Relaxed point defects in PdZn3 (Pm-3m)

Each is one defect in a periodic cell, named by the atoms that it adds and removes. Nearby atoms may have rearranged, and its site needn't be the most stable one. Unless it was free, the lattice is the bulk crystal's, which may come from another functional.

One Pd vacancy (Pd11Zn36), relaxed in r2SCAN:
47
Lattice="3.8136 7.6272 3.8136 3.8136 3.8136 -7.6272 -7.6272 3.8136 3.8136" pbc="T T T"
Zn 1.926 3.814 -5.74
Zn 3.808 5.691 -5.746
Zn 1.907 1.907 -3.814
Pd 0.005 3.814 -3.818
Zn -1.927 5.74 -3.81
Zn 1.901 5.723 -3.807
Pd -0.035 7.628 -3.815
Pd 3.82 7.627 -3.82
Zn 5.746 9.564 -3.808
Zn -1.907 3.814 -1.907
Zn 1.909 3.808 -1.911
Zn -3.81 5.74 -1.927
Zn -0.008 5.715 -1.906
Zn 3.814 5.72 -1.907
Zn -1.933 7.632 -1.933
Zn 1.906 7.627 -1.906
Zn 0.001 9.533 -1.906
Zn 3.807 9.532 -1.901
Zn 1.911 11.447 -1.909
Pd -3.818 3.814 0.005
Pd 0.007 3.779 0.007
Zn -1.906 5.715 -0.008
Zn 1.906 5.722 -0.001
Pd -3.815 7.628 -0.035
Pd 0 7.627 0
Pd 3.815 7.627 0.035
Zn -1.906 9.533 0.001
Zn 1.906 9.539 0.008
Pd -0.007 11.475 -0.007
Zn -3.814 1.907 1.907
Zn -5.74 3.814 1.926
Zn -1.911 3.808 1.909
Zn 1.907 3.814 1.907
Zn -3.807 5.723 1.901
Zn -0.001 5.722 1.906
Zn -1.906 7.627 1.906
Zn 1.933 7.622 1.933
Zn 0.008 9.539 1.906
Zn 3.81 9.515 1.927
Zn -1.909 11.447 1.911
Zn -5.746 5.691 3.808
Zn -1.907 5.72 3.814
Pd -3.82 7.627 3.82
Pd 0.035 7.627 3.815
Zn -1.901 9.532 3.807
Zn 1.927 9.515 3.81
Zn -3.808 9.564 5.746
